Relaxed surfaces of RbAuZn2 (R3m)

Miller indices refer to the conventional cell with roughly a = 4.5 Å, c = 19.1 Å. A slab's termination, or an adsorbate's site, needn't be the most stable one. Unless it was free, the lattice is the bulk crystal's, which may come from another functional.

A (0001) slab (4 Au, 4 Rb and 8 Zn atoms), relaxed in r2SCAN with the first 2 atoms held:
16
Lattice="4.4943 0 0 0 7.7844 0 0 0 28.5716" pbc="T T F"
Rb 0 2.595 14.286
Rb 2.247 6.487 14.286
Rb 0 7.633 8.231
Zn 0 2.596 10.96
Zn 2.247 6.479 10.999
Zn 2.247 1.307 11.251
Au 2.247 3.892 11.25
Zn 0 5.189 11.295
Au 0 0.005 11.437
Zn 2.247 1.318 17.123
Zn 0 0.009 17.429
Au 2.247 6.5 17.632
Au 0 2.591 17.701
Zn 2.247 3.896 17.748
Zn 0 5.202 17.794
Rb 2.247 1.081 20.292

A (0001) slab (2 Au, 2 Rb and 4 Zn atoms), relaxed in r2SCAN with the first 4 atoms held:
8
Lattice="4.4943 0 0 -2.2472 3.8922 0 0 0 25.5512" pbc="T T F"
Rb 0 0 11.265
Zn 0 2.595 14.286
Au 0 0 14.649
Zn 2.247 1.297 14.575
Zn 0 0 7.983
Au 2.247 1.297 8.346
Zn 0 2.595 8.318
Rb 0 2.595 17.507

A (01-18) slab (7 Au, 7 Rb and 14 Zn atoms), relaxed in r2SCAN with the first 10 atoms held:
28
Lattice="4.4943 0 0 0 12.1602 0 0 0 29.9748" pbc="T T F"
Au 2.247 9.472 12.745
Zn 0 8.175 13.111
Rb 2.247 1.064 13.913
Zn 2.247 7.218 14.034
Au 0 6.149 14.773
Zn 2.247 4.853 15.139
Rb 0 9.902 15.941
Zn 0 3.896 16.062
Au 2.247 2.827 16.801
Zn 0 1.531 17.167
Zn 0 5.173 8.549
Au 2.247 4.082 9.001
Zn 0 2.609 9.119
Rb 2.247 7.993 9.588
Zn 2.247 1.703 10.036
Au 0 0.575 10.702
Zn 2.247 11.503 11.093
Rb 0 4.448 11.919
Zn 0 10.518 12.018
Rb 2.247 6.573 17.848
Zn 2.247 0.662 18.249
Au 0 11.769 18.95
Zn 2.247 10.333 19.038
Zn 0 9.376 19.881
Rb 0 3.357 19.956
Au 2.247 8.191 20.64
Zn 0 7.093 21.082
Rb 2.247 11.301 22.113

A (01-15) slab (6 Au, 6 Rb and 12 Zn atoms), relaxed in r2SCAN with the first 8 atoms held:
24
Lattice="4.4943 0 0 2.2472 9.0677 0 0 0 31.1041" pbc="T T F"
Zn 4.494 1.169 13.389
Au 2.247 0.293 14.349
Rb 2.247 4.212 14.648
Zn 2.247 8.178 14.995
Zn 4.494 7.452 16.109
Au 2.247 6.576 17.068
Rb 4.494 1.427 17.367
Zn 4.494 5.394 17.715
Zn 4.494 6.969 8.436
Rb 4.494 0.854 8.812
Au 2.247 6.026 9.12
Zn 4.494 4.628 9.574
Zn 2.247 3.892 10.608
Au 4.494 2.963 11.544
Rb 4.494 7.058 11.914
Zn 2.247 1.852 12.236
Zn 2.247 4.708 18.862
Au 4.494 3.887 19.854
Rb 4.494 7.667 20.09
Zn 2.247 2.613 20.412
Zn 4.494 1.973 21.544
Au 2.247 0.915 22.42
Rb 2.247 4.755 22.971
Zn 2.247 8.919 23.007

A (10-17) slab (7 Au, 7 Rb and 14 Zn atoms), relaxed in r2SCAN with the first 12 atoms held:
28
Lattice="4.4943 0 0 -2.2472 11.0735 0 0 0 30.9405" pbc="T T F"
Rb 0 6.383 12.404
Zn 2.247 1.294 12.896
Zn 0 2.523 13.401
Au 2.247 3.63 14.083
Rb 2.247 9.575 14.631
Zn 0 4.486 15.123
Zn 2.247 5.716 15.628
Au 0 6.822 16.31
Rb 2.247 1.694 16.858
Zn 2.247 7.678 17.35
Zn 0 8.908 17.855
Au 2.247 10.014 18.537
Rb 2.247 8.949 6.907
Zn 0 5.943 8.792
Zn 2.247 6.853 9.453
Au 0 8.381 9.606
Rb 2.247 3.033 9.941
Zn 2.247 9.342 10.428
Zn 0 10.485 11.112
Au 0 0.458 11.828
Rb 0 4.904 19.03
Zn 0 10.876 19.593
Zn 0 1.003 20.064
Au 2.247 2.118 20.811
Rb 2.247 8.309 21.63
Zn 0 2.931 21.789
Zn 2.247 4.419 21.998
Au 0 5.512 22.318
